Relaxed point defects in KScC2O6 (R-3c)

Each is one defect in a periodic cell, named by the atoms that it adds and removes. Nearby atoms may have rearranged, and its site needn't be the most stable one. Unless it was free, the lattice is the bulk crystal's, which may come from another functional.

B in place of one C atom (BC15K8O48Sc8, charge -1), relaxed in r2SCAN:
80
Lattice="-10.0642 0 0 -5.0321 -8.7158 0 -5.0321 -2.9053 11.6911" pbc="T T T"
Sc -10.062 -8.709 0.004
Sc -12.576 -4.364 0.005
Sc -7.551 -4.362 0.004
O -10.434 -7.043 1.217
O -5.383 -7.047 1.166
C -10.06 -5.811 1.201
C -5.028 -5.812 1.177
O -8.807 -5.52 1.217
O -3.78 -5.501 1.214
O -10.94 -4.872 1.214
O -5.92 -4.885 1.205
O -7.898 -2.692 1.215
O -2.868 -2.69 1.207
C -7.544 -1.455 1.178
C -2.513 -1.453 1.176
O -6.296 -1.145 1.21
O -1.266 -1.144 1.164
O -8.436 -0.53 1.163
O -3.407 -0.527 1.212
K -12.651 -7.311 2.987
K -7.466 -7.299 2.985
K -5.034 -2.912 2.951
K -10.073 -2.825 2.987
O -16.125 -9.622 4.582
O -10.942 -9.648 4.62
O -13.796 -9.148 4.585
O -8.821 -8.985 4.638
B -15.096 -8.716 4.602
O -15.372 -7.375 4.588
O -13.44 -5.299 4.635
O -6.299 -4.651 4.62
O -12.951 -3.132 4.617
O -7.931 -3.144 4.633
C -10.072 -8.706 4.656
O -10.454 -7.472 4.65
O -8.43 -5.314 4.65
O -11.312 -4.645 4.652
C -12.571 -4.356 4.655
C -7.549 -4.368 4.656
Sc -17.566 -10.154 5.801
Sc -12.616 -10.141 5.802
Sc -15.102 -5.86 5.8
Sc -10.062 -5.81 5.852
C -5.03 -2.909 7.039
O -12.249 -8.499 7.089
O -7.236 -8.514 7.123
C -12.579 -7.258 7.078
C -7.552 -7.271 7.078
O -13.814 -6.911 7.125
O -8.796 -6.927 7.09
O -11.658 -6.352 7.092
O -6.641 -6.364 7.094
O -9.728 -4.158 7.089
O -4.719 -4.158 7.064
C -10.053 -2.909 7.077
O -11.292 -2.573 7.09
O -6.267 -2.553 7.062
O -9.132 -2.014 7.123
O -4.104 -2.015 7.063
K -15.093 -8.715 8.725
K -10.053 -8.749 8.704
K -12.608 -4.342 8.701
K -7.524 -4.335 8.703
O -11.688 -11.082 10.449
O -18.852 -10.485 10.448
O -14.753 -4.579 10.447
O -16.712 -11.097 10.467
O -13.831 -10.471 10.481
C -17.605 -10.172 10.485
C -12.583 -10.159 10.484
O -17.253 -8.935 10.481
O -12.23 -8.921 10.463
O -14.21 -6.74 10.484
O -9.181 -6.745 10.485
O -16.352 -6.129 10.464
O -11.317 -6.109 10.483
C -15.105 -5.817 10.484
C -10.066 -5.81 10.501
O -9.7 -4.576 10.484
Sc -5.032 -2.905 11.655

B in place of one C atom (BC15K8O48Sc8, charge +1), loosely relaxed in r2SCAN:
80
Lattice="-10.0642 0 0 -5.0321 -8.7158 0 -5.0321 -2.9053 11.6911" pbc="T T T"
Sc -7.524 -4.374 0.001
Sc -10.063 -0.021 0.031
O -10.279 -7.088 1.22
C -10.048 -5.824 1.197
C -5.046 -5.837 1.222
O -3.806 -5.505 1.172
O -11.026 -4.992 1.206
O -7.842 -2.693 1.205
C -2.497 -1.492 1.199
C -7.53 -1.446 1.202
O -1.253 -1.17 1.243
O -6.292 -1.096 1.203
O -3.4 -0.577 1.161
O -5.374 -7.083 1.284
O -8.838 -5.396 1.255
O -5.954 -4.927 1.274
O -2.84 -2.733 1.254
O -8.453 -0.552 1.271
K -7.647 -7.271 2.847
K -12.481 -7.186 2.769
K -10.007 -3.062 2.812
K -5.084 -2.868 2.89
O -11.18 -1.147 4.439
O -13.942 -8.703 4.526
O -11.08 -9.527 4.62
O -8.904 -9.062 4.608
B -15.317 -8.976 4.551
C -10.121 -8.656 4.626
O -10.393 -7.404 4.586
O -8.437 -5.19 4.585
O -15.085 -7.61 4.723
O -13.413 -5.453 4.729
O -6.258 -4.727 4.71
O -11.356 -4.598 4.656
C -12.627 -4.427 4.72
C -7.488 -4.328 4.67
O -13.141 -3.25 4.746
O -7.753 -3.065 4.659
Sc -10.039 -5.753 5.828
Sc -2.635 -1.531 5.822
Sc -12.504 -10.161 5.964
Sc -15.016 -5.707 6.019
O -9.299 -1.839 6.83
O -7.212 -8.542 6.936
C -10.111 -2.845 6.93
C -7.534 -7.3 6.967
O -8.762 -6.933 7.015
O -6.597 -6.414 7.004
O -9.65 -4.042 6.988
O -11.372 -2.624 7.009
O -12.237 -8.461 7.081
C -12.532 -7.205 7.111
O -11.602 -6.322 7.092
O -4.222 -1.926 7.12
O -13.764 -6.85 7.215
O -4.708 -4.095 7.238
C -5.082 -2.865 7.174
O -6.344 -2.587 7.199
K -15.133 -8.707 8.78
K -10.05 -8.633 8.842
K -7.578 -4.461 8.833
K -12.525 -4.351 8.863
O -13.819 -10.509 10.402
O -17.337 -8.901 10.4
O -9.107 -6.652 10.426
O -11.288 -6.213 10.436
C -10.071 -5.803 10.441
O -9.817 -4.544 10.382
O -11.679 -11.129 10.487
O -16.708 -11.035 10.483
O -18.873 -10.512 10.478
C -17.64 -10.151 10.476
C -12.57 -10.203 10.486
O -12.218 -8.966 10.512
O -14.173 -6.749 10.477
O -16.316 -6.148 10.494
C -15.07 -5.828 10.516
O -14.726 -4.589 10.514
Sc -10.045 -2.916 11.649
Sc -7.563 -7.264 11.677

B in place of one C atom (BC15K8O48Sc8, atomic moments summing to 0.9 μB), loosely relaxed in r2SCAN:
80
Lattice="-10.0642 0 0 -5.0321 -8.7158 0 -5.0321 -2.9053 11.6911" pbc="T T T"
Sc -7.554 -4.367 0.015
Sc -2.521 -4.358 0.016
O -5.364 -7.059 1.191
O -10.441 -7.043 1.206
C -10.072 -5.81 1.199
C -5.032 -5.817 1.199
O -8.82 -5.515 1.224
O -3.79 -5.483 1.237
O -10.954 -4.873 1.223
O -5.941 -4.908 1.23
O -7.88 -2.701 1.233
O -2.87 -2.683 1.214
C -7.548 -1.458 1.187
C -2.522 -1.445 1.185
O -6.306 -1.127 1.212
O -1.276 -1.13 1.183
O -8.454 -0.546 1.178
O -3.42 -0.523 1.218
K -12.612 -7.299 2.92
K -7.517 -7.273 2.925
K -10.068 -2.867 2.918
K -5.044 -2.9 2.915
O -13.866 -9.231 4.542
O -15.303 -7.381 4.549
O -16.17 -9.569 4.553
O -10.991 -9.607 4.614
O -8.845 -9.033 4.649
B -15.12 -8.718 4.577
C -10.083 -8.696 4.649
O -10.416 -7.455 4.622
O -8.429 -5.296 4.642
O -6.287 -4.676 4.649
O -7.886 -3.135 4.634
O -13.428 -5.308 4.675
O -11.308 -4.622 4.652
C -12.566 -4.355 4.678
C -7.535 -4.371 4.661
O -12.966 -3.133 4.654
Sc -10.059 -5.797 5.846
Sc -7.544 -1.475 5.849
Sc -15.076 -5.813 5.856
Sc -2.547 -1.466 5.857
O -12.241 -8.497 7.02
O -6.628 -6.396 7.042
C -10.054 -2.903 7.048
O -11.297 -2.577 7.037
O -7.256 -8.531 7.109
C -12.573 -7.255 7.05
C -7.559 -7.283 7.056
O -13.812 -6.922 7.114
O -8.793 -6.922 7.081
O -11.66 -6.348 7.077
O -4.696 -4.157 7.112
O -9.715 -4.144 7.079
C -5.041 -2.921 7.083
O -6.286 -2.6 7.085
O -9.148 -1.991 7.089
O -4.143 -2.002 7.108
K -15.112 -8.713 8.772
K -10.072 -8.701 8.771
K -12.568 -4.357 8.773
K -7.55 -4.39 8.77
O -11.683 -11.081 10.443
O -18.855 -10.497 10.446
O -14.766 -4.581 10.448
O -16.706 -11.08 10.451
O -13.829 -10.484 10.471
C -17.612 -10.168 10.482
C -12.584 -10.163 10.48
O -17.277 -8.926 10.487
O -12.241 -8.923 10.464
O -14.204 -6.738 10.493
O -9.178 -6.735 10.49
O -16.351 -6.145 10.466
O -11.319 -6.122 10.494
C -15.106 -5.822 10.49
C -10.072 -5.81 10.51
O -9.719 -4.572 10.482
Sc -15.1 -11.612 11.69
Sc -5.036 -2.909 11.662
